Relaxed structures: Ba2TeH2

In Ba2TeH2, a fraction x of the Te atoms was replaced by Se. Every composition used one cell of 10 atoms with 2 of these sites, and the atoms and the lattice relaxed.

Ba2TeH2 (I4/mmm), relaxed in PBEsol (GPAW):
{"group": "I4/mmm", "cell": {"a": 4.342, "c": 13.65}, "sites": [["Ba", "4e", 0, 0, 0.3588], ["H", "4d", 0, 0.5, 0.25], ["Te", "2a", 0, 0, 0]]}

Ba2TeH2 (started in I4/mmm), relaxed in PBE0 (VASP):
{"group": "Fmmm", "cell": {"a": 6.199, "b": 6.2, "c": 13.927}, "sites": [["Ba", "8i", 0, 0, 0.3584], ["H", "8f", 0.25, 0.25, 0.25], ["Te", "4a", 0, 0, 0]]}

Ba2TeH2 (I4/mmm), relaxed in LDA (SIESTA):
{"group": "I4/mmm", "cell": {"a": 4.307, "c": 13.365}, "sites": [["Ba", "4e", 0, 0, 0.3587], ["H", "4d", 0, 0.5, 0.25], ["Te", "2a", 0, 0, 0]]}

Ba4TeSeH4 (Cmmm), relaxed in HSE06 (VASP):
{"group": "Cmmm", "cell": {"a": 6.067, "b": 13.906, "c": 6.07}, "sites": [["Ba", "4i", 0, 0.3619, 0], ["Ba", "4j", 0, 0.1384, 0.5], ["H", "8m", 0.25, 0.25, 0.2497], ["Se", "2a", 0, 0, 0], ["Te", "2c", 0, 0.5, 0.5]]}

Ba4TeSeH4 (Cmmm), relaxed in PBEsol (GPAW):
{"group": "Cmmm", "cell": {"a": 6.003, "b": 13.68, "c": 6.007}, "sites": [["Ba", "4i", 0, 0.3627, 0], ["Ba", "4j", 0, 0.1377, 0.5], ["H", "8m", 0.25, 0.25, 0.2495], ["Se", "2a", 0, 0, 0], ["Te", "2c", 0, 0.5, 0.5]]}

Ba4TeSeH4 (Cmmm), relaxed in PBE0 (VASP):
{"group": "Cmmm", "cell": {"a": 6.065, "b": 13.9, "c": 6.069}, "sites": [["Ba", "4i", 0, 0.362, 0], ["Ba", "4j", 0, 0.1383, 0.5], ["H", "8m", 0.25, 0.25, 0.2497], ["Se", "2a", 0, 0, 0], ["Te", "2c", 0, 0.5, 0.5]]}

Ba4TeSeH4 (Cmmm), relaxed in LDA (SIESTA):
{"group": "Cmmm", "cell": {"a": 5.946, "b": 13.428, "c": 5.946}, "sites": [["Ba", "4i", 0, 0.3631, 0], ["Ba", "4j", 0, 0.1374, 0.5], ["H", "8m", 0.25, 0.25, 0.2498], ["Se", "2a", 0, 0, 0], ["Te", "2c", 0, 0.5, 0.5]]}

Ba2SeH2 (I4/mmm), relaxed in PBEsol (GPAW):
{"group": "I4/mmm", "cell": {"a": 4.137, "c": 13.643}, "sites": [["Ba", "4e", 0, 0, 0.3666], ["H", "4d", 0, 0.5, 0.25], ["Se", "2a", 0, 0, 0]]}

Ba2SeH2 (started in I4/mmm), relaxed in PBE0 (VASP):
{"group": "Fmmm", "cell": {"a": 5.912, "b": 5.913, "c": 13.82}, "sites": [["Ba", "8i", 0, 0, 0.3658], ["H", "8f", 0.25, 0.25, 0.25], ["Se", "4a", 0, 0, 0]]}
